Relaxed structures from a DFT study of an ordered alloy with Fe on 1 of 8 Al sites in AlN (P63mc); wurtzite structure, neutral Al7FeN8 cell of symmetry P3m1, in tension along [0001]

They can include metastable forms, forms that only their symmetry keeps from distorting, and reference structures, such as a clean host or a free molecule. Many lattices were held, and may come from another functional.

The crystal with its guest (Al7FeN8, net moment 5 μB), relaxed in r2SCAN with its tensile strain held at 1% and its other strains free:
{"group": "P3m1", "cell": {"a": 6.228, "c": 5.056}, "sites": [["Al", "1c", "2/3", "1/3", 0.5016], ["Al", "3d", 0.1655, 0.3311, 0.5013], ["Al", "3d", 0.3343, 0.1671, 0.0006], ["Fe", "1b", "1/3", "2/3", 0.0006], ["N", "1b", "1/3", "2/3", 0.6084], ["N", "1c", "2/3", "1/3", 0.1227], ["N", "3d", 0.1617, 0.3233, 0.1252], ["N", "3d", 0.3339, 0.167, 0.6231]]}

The crystal with its guest (Al7FeN8, net moment 5 μB), relaxed in r2SCAN with its tensile strain held at 2.5% and its other strains free:
{"group": "P3m1", "cell": {"a": 6.21, "c": 5.131}, "sites": [["Al", "1a", 0, 0, 0.5006], ["Al", "3d", 0.0022, 0.5011, 0.4999], ["Al", "3d", 0.1662, 0.3323, 0.9994], ["Fe", "1c", "2/3", "1/3", 0.9982], ["N", "1a", 0, 0, 0.1242], ["N", "1c", "2/3", "1/3", 0.6091], ["N", "3d", 0.0097, 0.5049, 0.1268], ["N", "3d", 0.1664, 0.3329, 0.6245]]}

The crystal with its guest (Al7FeN8, net moment 5 μB), relaxed in r2SCAN with its tensile strain held at 5% and its other strains free:
{"group": "P3m1", "cell": {"a": 6.185, "c": 5.256}, "sites": [["Al", "1a", 0, 0, 0.4992], ["Al", "3d", 0.0021, 0.501, 0.4983], ["Al", "3d", 0.1662, 0.3323, 0.9979], ["Fe", "1c", "2/3", "1/3", 0.9951], ["N", "1a", 0, 0, 0.1256], ["N", "1c", "2/3", "1/3", 0.6101], ["N", "3d", 0.0092, 0.5046, 0.1289], ["N", "3d", 0.1665, 0.3329, 0.6262]]}

The crystal with its guest (Al7FeN8, net moment 5 μB), relaxed in r2SCAN with its tensile strain held at 7.5% and its other strains free:
{"group": "P3m1", "cell": {"a": 6.166, "c": 5.381}, "sites": [["Al", "1c", "2/3", "1/3", 0.501], ["Al", "3d", 0.1657, 0.3314, 0.5027], ["Al", "3d", 0.3344, 0.1672, 0.0028], ["Fe", "1b", "1/3", "2/3", 0.0074], ["N", "1b", "1/3", "2/3", 0.3898], ["N", "1c", "2/3", "1/3", 0.8736], ["N", "3d", 0.1624, 0.3247, 0.8698], ["N", "3d", 0.3336, 0.1668, 0.3728]]}

The crystal with its guest (Al7FeN8, net moment 5 μB), relaxed in r2SCAN with its tensile strain held at 10% and its other strains free:
{"group": "P3m1", "cell": {"a": 6.151, "c": 5.507}, "sites": [["Al", "1b", "1/3", "2/3", 0.4996], ["Al", "3d", 0.001, 0.5005, 0.9972], ["Al", "3d", 0.3351, 0.1676, 0.497], ["Fe", "1a", 0, 0, 0.9912], ["N", "1a", 0, 0, 0.6097], ["N", "1b", "1/3", "2/3", 0.1264], ["N", "3d", 0.0001, 0.5001, 0.6274], ["N", "3d", 0.3414, 0.1707, 0.1308]]}

The crystal with its guest (Al7FeN8, net moment 5 μB), relaxed in r2SCAN with its tensile strain held at 12.5% and its other strains free:
{"group": "P3m1", "cell": {"a": 6.142, "c": 5.632}, "sites": [["Al", "1b", "1/3", "2/3", 0.5018], ["Al", "3d", 0.0011, 0.5006, 0.9984], ["Al", "3d", 0.335, 0.1675, 0.4976], ["Fe", "1a", 0, 0, 0.9907], ["N", "1a", 0, 0, 0.608], ["N", "1b", "1/3", "2/3", 0.1249], ["N", "3d", 0.3409, 0.1704, 0.1304], ["N", "3d", 0.5001, 0.0001, 0.6265]]}

The crystal with its guest (Al7FeN8, net moment 5 μB), relaxed in r2SCAN with its tensile strain held at 17.5% and its other strains free:
{"group": "P3m1", "cell": {"a": 6.148, "c": 5.882}, "sites": [["Al", "1c", "2/3", "1/3", 0.5167], ["Al", "3d", 0.166, 0.332, 0.5024], ["Al", "3d", 0.3341, 0.1671, 0.0065], ["Fe", "1b", "1/3", "2/3", 0.9934], ["N", "1b", "1/3", "2/3", 0.6003], ["N", "1c", "2/3", "1/3", 0.1132], ["N", "3d", 0.1635, 0.3269, 0.1258], ["N", "3d", 0.3319, 0.166, 0.6187]]}

The crystal with its guest (Al7FeN8, net moment 5 μB), relaxed in r2SCAN with its tensile strain held at 15% and its other strains free:
{"group": "P3m1", "cell": {"a": 6.14, "c": 5.757}, "sites": [["Al", "1a", 0, 0, 0.4923], ["Al", "3d", 0.0015, 0.5007, 0.501], ["Al", "3d", 0.1662, 0.3323, 0.9987], ["Fe", "1c", "2/3", "1/3", 0.0089], ["N", "1a", 0, 0, 0.88], ["N", "1c", "2/3", "1/3", 0.3945], ["N", "3d", 0.0069, 0.5035, 0.8711], ["N", "3d", 0.167, 0.3341, 0.376]]}

The crystal with its guest (Al7FeN8, net moment 5 μB), relaxed in PBEsol with its tensile strain held at 1% and its other strains free:
{"group": "P3m1", "cell": {"a": 6.236, "c": 5.062}, "sites": [["Al", "1b", "1/3", "2/3", 0.5012], ["Al", "3d", 0.0013, 0.5007, 0.0004], ["Al", "3d", 0.3351, 0.1676, 0.5016], ["Fe", "1a", 0, 0, 0], ["N", "1a", 0, 0, 0.6115], ["N", "1b", "1/3", "2/3", 0.1227], ["N", "3d", 0.0006, 0.5003, 0.6228], ["N", "3d", 0.3415, 0.1707, 0.1248]]}

The crystal with its guest (Al7FeN8, net moment 5 μB), relaxed in PBEsol with its tensile strain held at 2.5% and its other strains free:
{"group": "P3m1", "cell": {"a": 6.216, "c": 5.138}, "sites": [["Al", "1b", "1/3", "2/3", 0.5], ["Al", "3d", 0.0014, 0.5007, 0.999], ["Al", "3d", 0.3352, 0.1676, 0.5002], ["Fe", "1a", 0, 0, 0.9974], ["N", "1a", 0, 0, 0.6123], ["N", "1b", "1/3", "2/3", 0.1243], ["N", "3d", 0.0005, 0.5003, 0.6243], ["N", "3d", 0.3412, 0.1706, 0.1264]]}

The crystal with its guest (Al7FeN8, net moment 5 μB), relaxed in PBEsol with its tensile strain held at 5% and its other strains free:
{"group": "P3m1", "cell": {"a": 6.189, "c": 5.263}, "sites": [["Al", "1b", "1/3", "2/3", 0.4984], ["Al", "3d", 0.0014, 0.5007, 0.9972], ["Al", "3d", 0.3351, 0.1675, 0.4984], ["Fe", "1a", 0, 0, 0.9943], ["N", "1a", 0, 0, 0.6137], ["N", "1b", "1/3", "2/3", 0.126], ["N", "3d", 0.0004, 0.5002, 0.6262], ["N", "3d", 0.3406, 0.1703, 0.1288]]}

The crystal with its guest (Al7FeN8, net moment 5 μB), relaxed in PBEsol with its tensile strain held at 7.5% and its other strains free:
{"group": "P3m1", "cell": {"a": 6.166, "c": 5.388}, "sites": [["Al", "1c", "2/3", "1/3", 0.4981], ["Al", "3d", 0.1658, 0.3315, 0.497], ["Al", "3d", 0.3349, 0.1675, 0.9962], ["Fe", "1b", "1/3", "2/3", 0.9909], ["N", "1b", "1/3", "2/3", 0.6136], ["N", "1c", "2/3", "1/3", 0.1278], ["N", "3d", 0.1634, 0.3268, 0.1302], ["N", "3d", 0.3336, 0.1668, 0.6278]]}

The crystal with its guest (Al7FeN8, net moment 5 μB), relaxed in PBEsol with its tensile strain held at 10% and its other strains free:
{"group": "P3m1", "cell": {"a": 6.149, "c": 5.513}, "sites": [["Al", "1b", "1/3", "2/3", 0.498], ["Al", "3d", 0.0015, 0.5007, 0.9958], ["Al", "3d", 0.3348, 0.1674, 0.4967], ["Fe", "1a", 0, 0, 0.99], ["N", "1a", 0, 0, 0.6138], ["N", "1b", "1/3", "2/3", 0.1275], ["N", "3d", 0.0002, 0.5001, 0.6281], ["N", "3d", 0.3394, 0.1697, 0.131]]}

The crystal with its guest (Al7FeN8, net moment 5 μB), relaxed in PBEsol with its tensile strain held at 12.5% and its other strains free:
{"group": "P3m1", "cell": {"a": 6.138, "c": 5.639}, "sites": [["Al", "1a", 0, 0, 0.5005], ["Al", "3d", 0.0014, 0.5007, 0.5028], ["Al", "3d", 0.1659, 0.3318, 0.0035], ["Fe", "1c", "2/3", "1/3", 0.0105], ["N", "1a", 0, 0, 0.8735], ["N", "1c", "2/3", "1/3", 0.3875], ["N", "3d", 0.0055, 0.5027, 0.8692], ["N", "3d", 0.1667, 0.3333, 0.3724]]}

The crystal with its guest (Al7FeN8, net moment 5 μB), relaxed in PBEsol with its tensile strain held at 15% and its other strains free:
{"group": "P3m1", "cell": {"a": 6.134, "c": 5.764}, "sites": [["Al", "1b", "1/3", "2/3", 0.5031], ["Al", "3d", 0.0016, 0.5008, 0.9984], ["Al", "3d", 0.3347, 0.1673, 0.4988], ["Fe", "1a", 0, 0, 0.9897], ["N", "1a", 0, 0, 0.6095], ["N", "1b", "1/3", "2/3", 0.1241], ["N", "3d", 0.3382, 0.1691, 0.1296], ["N", "3d", 0.5001, 0.0002, 0.6257]]}

The crystal with its guest (Al7FeN8, net moment 5 μB), relaxed in PBEsol with its tensile strain held at 17.5% and its other strains free:
{"group": "P3m1", "cell": {"a": 6.139, "c": 5.889}, "sites": [["Al", "1b", "1/3", "2/3", 0.51], ["Al", "3d", 0.0014, 0.5007, 0.0028], ["Al", "3d", 0.3345, 0.1673, 0.5014], ["Fe", "1a", 0, 0, 0.9925], ["N", "1a", 0, 0, 0.6056], ["N", "1b", "1/3", "2/3", 0.1179], ["N", "3d", 0.3378, 0.1689, 0.1264], ["N", "3d", 0.5004, 0.0009, 0.6221]]}

The crystal with its guest (Al7FeN8, net moment 5 μB), relaxed in PBEsol with its tensile strain held at 20% and its other strains free:
{"group": "P3m1", "cell": {"a": 6.156, "c": 6.015}, "sites": [["Al", "1c", "2/3", "1/3", 0.523], ["Al", "3d", 0.1662, 0.3323, 0.5052], ["Al", "3d", 0.3342, 0.1671, 0.0093], ["Fe", "1b", "1/3", "2/3", 0.9965], ["N", "1b", "1/3", "2/3", 0.5996], ["N", "1c", "2/3", "1/3", 0.1071], ["N", "3d", 0.1647, 0.3294, 0.1221], ["N", "3d", 0.3313, 0.1656, 0.616]]}

The crystal with its guest (Al7FeN8, net moment 5 μB), relaxed in PBEsol with its tensile strain held at 18.75% and its other strains free:
{"group": "P3m1", "cell": {"a": 6.144, "c": 5.952}, "sites": [["Al", "1c", "2/3", "1/3", 0.4851], ["Al", "3d", 0.1661, 0.3321, 0.4968], ["Al", "3d", 0.3346, 0.1673, 0.9949], ["Fe", "1b", "1/3", "2/3", 0.0064], ["N", "1b", "1/3", "2/3", 0.3973], ["N", "1c", "2/3", "1/3", 0.8856], ["N", "3d", 0.1646, 0.3292, 0.8751], ["N", "3d", 0.3321, 0.166, 0.3804]]}

The crystal with its guest (Al7FeN8, net moment 5 μB), relaxed in PBEsol with its tensile strain held at 16.58% and its other strains free:
{"group": "P3m1", "cell": {"a": 6.136, "c": 5.843}, "sites": [["Al", "1a", 0, 0, 0.4922], ["Al", "3d", 0.0012, 0.5006, 0.4998], ["Al", "3d", 0.1659, 0.3319, 0.9993], ["Fe", "1c", "2/3", "1/3", 0.0092], ["N", "1a", 0, 0, 0.88], ["N", "1c", "2/3", "1/3", 0.3923], ["N", "3d", 0.0045, 0.5023, 0.8721], ["N", "3d", 0.167, 0.334, 0.3762]]}

The crystal with its guest (Al7FeN8, net moment 5 μB), relaxed in RPBE with its tensile strain held at 1% and its other strains free:
{"group": "P3m1", "cell": {"a": 6.309, "c": 5.128}, "sites": [["Al", "1c", "2/3", "1/3", 0.5014], ["Al", "3d", 0.1656, 0.3311, 0.5013], ["Al", "3d", 0.3344, 0.1672, 0.0005], ["Fe", "1b", "1/3", "2/3", 0.0001], ["N", "1b", "1/3", "2/3", 0.6086], ["N", "1c", "2/3", "1/3", 0.1228], ["N", "3d", 0.1617, 0.3234, 0.1254], ["N", "3d", 0.334, 0.167, 0.6232]]}

The crystal with its guest (Al7FeN8, net moment 5 μB), relaxed in RPBE with its tensile strain held at 2.5% and its other strains free:
{"group": "P3m1", "cell": {"a": 6.291, "c": 5.204}, "sites": [["Al", "1a", 0, 0, 0.5004], ["Al", "3d", 0.0022, 0.5011, 0.5001], ["Al", "3d", 0.1661, 0.3322, 0.9993], ["Fe", "1c", "2/3", "1/3", 0.9977], ["N", "1a", 0, 0, 0.1242], ["N", "1c", "2/3", "1/3", 0.6093], ["N", "3d", 0.0097, 0.5048, 0.1269], ["N", "3d", 0.1664, 0.3328, 0.6245]]}

The crystal with its guest (Al7FeN8, net moment 5 μB), relaxed in RPBE with its tensile strain held at 5% and its other strains free:
{"group": "P3m1", "cell": {"a": 6.266, "c": 5.331}, "sites": [["Al", "1a", 0, 0, 0.4997], ["Al", "3d", 0.0021, 0.5011, 0.4985], ["Al", "3d", 0.166, 0.332, 0.9979], ["Fe", "1c", "2/3", "1/3", 0.9946], ["N", "1a", 0, 0, 0.126], ["N", "1c", "2/3", "1/3", 0.6099], ["N", "3d", 0.0092, 0.5046, 0.1288], ["N", "3d", 0.1665, 0.333, 0.6261]]}

The crystal with its guest (Al7FeN8, net moment 5 μB), relaxed in RPBE with its tensile strain held at 7.5% and its other strains free:
{"group": "P3m1", "cell": {"a": 6.246, "c": 5.458}, "sites": [["Al", "1a", 0, 0, 0.4992], ["Al", "3d", 0.002, 0.501, 0.4978], ["Al", "3d", 0.166, 0.332, 0.9971], ["Fe", "1c", "2/3", "1/3", 0.9927], ["N", "1a", 0, 0, 0.1263], ["N", "1c", "2/3", "1/3", 0.6099], ["N", "3d", 0.0087, 0.5044, 0.1302], ["N", "3d", 0.1665, 0.333, 0.6268]]}

The crystal with its guest (Al7FeN8, net moment 5 μB), relaxed in RPBE with its tensile strain held at 10% and its other strains free:
{"group": "P3m1", "cell": {"a": 6.234, "c": 5.585}, "sites": [["Al", "1c", "2/3", "1/3", 0.5007], ["Al", "3d", 0.1658, 0.3316, 0.4976], ["Al", "3d", 0.3347, 0.1674, 0.9979], ["Fe", "1b", "1/3", "2/3", 0.9917], ["N", "1b", "1/3", "2/3", 0.6086], ["N", "1c", "2/3", "1/3", 0.1258], ["N", "3d", 0.1626, 0.3253, 0.1301], ["N", "3d", 0.3333, 0.1667, 0.6269]]}

The crystal with its guest (Al7FeN8, net moment 5 μB), relaxed in RPBE with its tensile strain held at 12.5% and its other strains free:
{"group": "P3m1", "cell": {"a": 6.224, "c": 5.712}, "sites": [["Al", "1b", "1/3", "2/3", 0.5031], ["Al", "3d", 0.0013, 0.5007, 0.999], ["Al", "3d", 0.335, 0.1675, 0.4984], ["Fe", "1a", 0, 0, 0.9915], ["N", "1a", 0, 0, 0.6066], ["N", "1b", "1/3", "2/3", 0.1239], ["N", "3d", 0.3409, 0.1704, 0.1298], ["N", "3d", 0.5001, 0.0002, 0.6258]]}

The crystal with its guest (Al7FeN8, net moment 5 μB), relaxed in RPBE with its tensile strain held at 17.5% and its other strains free:
{"group": "P3m1", "cell": {"a": 6.234, "c": 5.966}, "sites": [["Al", "1c", "2/3", "1/3", 0.5204], ["Al", "3d", 0.166, 0.3319, 0.5036], ["Al", "3d", 0.3343, 0.1671, 0.0083], ["Fe", "1b", "1/3", "2/3", 0.9973], ["N", "1b", "1/3", "2/3", 0.5972], ["N", "1c", "2/3", "1/3", 0.1095], ["N", "3d", 0.1634, 0.3267, 0.124], ["N", "3d", 0.3317, 0.1658, 0.6172]]}

The crystal with its guest (Al7FeN8, net moment 5 μB), relaxed in RPBE with its tensile strain held at 16.25% and its other strains free:
{"group": "P3m1", "cell": {"a": 6.226, "c": 5.902}, "sites": [["Al", "1a", 0, 0, 0.513], ["Al", "3d", 0.0015, 0.5008, 0.5018], ["Al", "3d", 0.1661, 0.3321, 0.0047], ["Fe", "1c", "2/3", "1/3", 0.9949], ["N", "1a", 0, 0, 0.1157], ["N", "1c", "2/3", "1/3", 0.6005], ["N", "3d", 0.0068, 0.5034, 0.1263], ["N", "3d", 0.1672, 0.3343, 0.6206]]}

The crystal with its guest (Al7FeN8, net moment 5 μB), relaxed in RPBE with its tensile strain held at 15% and its other strains free:
{"group": "P3m1", "cell": {"a": 6.223, "c": 5.839}, "sites": [["Al", "1a", 0, 0, 0.5104], ["Al", "3d", 0.0016, 0.5008, 0.5003], ["Al", "3d", 0.1661, 0.3321, 0.0024], ["Fe", "1c", "2/3", "1/3", 0.9928], ["N", "1a", 0, 0, 0.118], ["N", "1c", "2/3", "1/3", 0.6032], ["N", "3d", 0.007, 0.5035, 0.1278], ["N", "3d", 0.1671, 0.3341, 0.6228]]}
